Relaxed structures from a DFT study of AlH3F adsorbed on W(110)

They can include metastable forms and reference structures, such as a clean host or a free molecule. Learned potentials proposed many of the starting structures, and made any amorphous part.

A slab (AlFH3W64), relaxed in rev-vdW-DF2 with the first 32 atoms held:
69
Lattice="10.9878 0 0 -3.6626 10.3594 0 0 0 22.5" pbc="T T F"
W 0 0 6
W 2.747 0 6
W 5.494 0 6
W 8.241 0 6
W -0.916 2.59 6
W 1.831 2.59 6
W 4.578 2.59 6
W 7.325 2.59 6
W -1.831 5.18 6
W 0.916 5.18 6
W 3.663 5.18 6
W 6.41 5.18 6
W -2.747 7.769 6
W 0 7.769 6
W 2.747 7.769 6
W 5.494 7.769 6
W 0.916 1.295 8.243
W 3.663 1.295 8.243
W 6.41 1.295 8.243
W 9.156 1.295 8.243
W 0 3.885 8.243
W 2.747 3.885 8.243
W 5.494 3.885 8.243
W 8.241 3.885 8.243
W -0.916 6.475 8.243
W 1.831 6.475 8.243
W 4.578 6.475 8.243
W 7.325 6.475 8.243
W -1.831 9.064 8.243
W 0.916 9.064 8.243
W 3.663 9.064 8.243
W 6.41 9.064 8.243
W 2.743 0.003 10.489
W 5.487 0.002 10.493
W 10.977 0.006 10.496
W 1.822 2.598 10.496
W 4.575 2.591 10.486
W 7.329 2.572 10.486
W 10.06 2.599 10.476
W -1.814 5.182 10.486
W 0.931 5.192 10.47
W 3.67 5.177 10.488
W 6.422 5.171 10.496
W -0.004 7.776 10.493
W 2.748 7.769 10.495
W 5.499 7.764 10.488
W 8.238 7.772 10.486
W 4.572 10.341 10.47
W 6.393 1.291 12.64
W -0.918 6.491 12.64
W 1.834 6.477 12.645
W 3.661 9.061 12.645
W 0.928 1.286 12.656
W 3.653 1.293 12.661
W 9.154 1.267 12.718
W 0.026 3.896 12.718
W 2.766 3.885 12.659
W 5.478 3.885 12.663
W 8.203 3.912 12.725
W 4.583 6.472 12.655
W 7.319 6.49 12.663
W 6.416 9.046 12.659
W -1.833 9.074 12.661
W 0.913 9.066 12.662
H 9.137 1.191 14.53
H 0.096 3.935 14.53
H 8.122 3.966 14.54
Al 9.614 2.915 14.818
F 9.702 2.854 16.478

A slab (AlFH3W64), relaxed in rev-vdW-DF2 with the first 32 atoms held:
69
Lattice="10.9878 0 0 -3.6626 10.3594 0 0 0 22.5" pbc="T T F"
W 0 0 6
W 2.747 0 6
W 5.494 0 6
W 8.241 0 6
W -0.916 2.59 6
W 1.831 2.59 6
W 4.578 2.59 6
W 7.325 2.59 6
W -1.831 5.18 6
W 0.916 5.18 6
W 3.663 5.18 6
W 6.41 5.18 6
W -2.747 7.769 6
W 0 7.769 6
W 2.747 7.769 6
W 5.494 7.769 6
W 0.916 1.295 8.243
W 3.663 1.295 8.243
W 6.41 1.295 8.243
W 9.156 1.295 8.243
W 0 3.885 8.243
W 2.747 3.885 8.243
W 5.494 3.885 8.243
W 8.241 3.885 8.243
W -0.916 6.475 8.243
W 1.831 6.475 8.243
W 4.578 6.475 8.243
W 7.325 6.475 8.243
W -1.831 9.064 8.243
W 0.916 9.064 8.243
W 3.663 9.064 8.243
W 6.41 9.064 8.243
W 2.748 0.001 10.485
W 10.978 0.005 10.502
W -0.909 2.608 10.468
W 1.837 2.587 10.493
W 4.583 2.586 10.491
W 7.333 2.583 10.492
W 0.915 5.18 10.493
W 3.667 5.175 10.492
W 6.409 5.178 10.485
W 9.153 5.185 10.483
W -0.006 7.771 10.484
W 2.732 7.757 10.468
W 5.486 7.777 10.502
W 8.227 7.779 10.49
W 1.84 10.354 10.492
W 4.587 10.354 10.478
W 0.941 1.31 12.646
W 0 3.892 12.642
W 4.573 6.446 12.646
W 1.825 6.472 12.642
W 7.324 6.453 12.648
W -1.812 9.073 12.649
W 3.673 1.297 12.664
W 6.406 1.297 12.666
W 9.16 1.327 12.709
W 2.752 3.881 12.661
W 5.495 3.875 12.663
W 8.236 3.892 12.653
W -0.923 6.48 12.651
W 6.462 9.028 12.741
W 0.908 9.066 12.654
W 3.634 9.051 12.709
H 9.479 1.299 14.487
H 3.771 8.758 14.486
F 6.292 9.15 14.897
Al 4.803 10.201 14.927
H 8.002 0.171 16.402
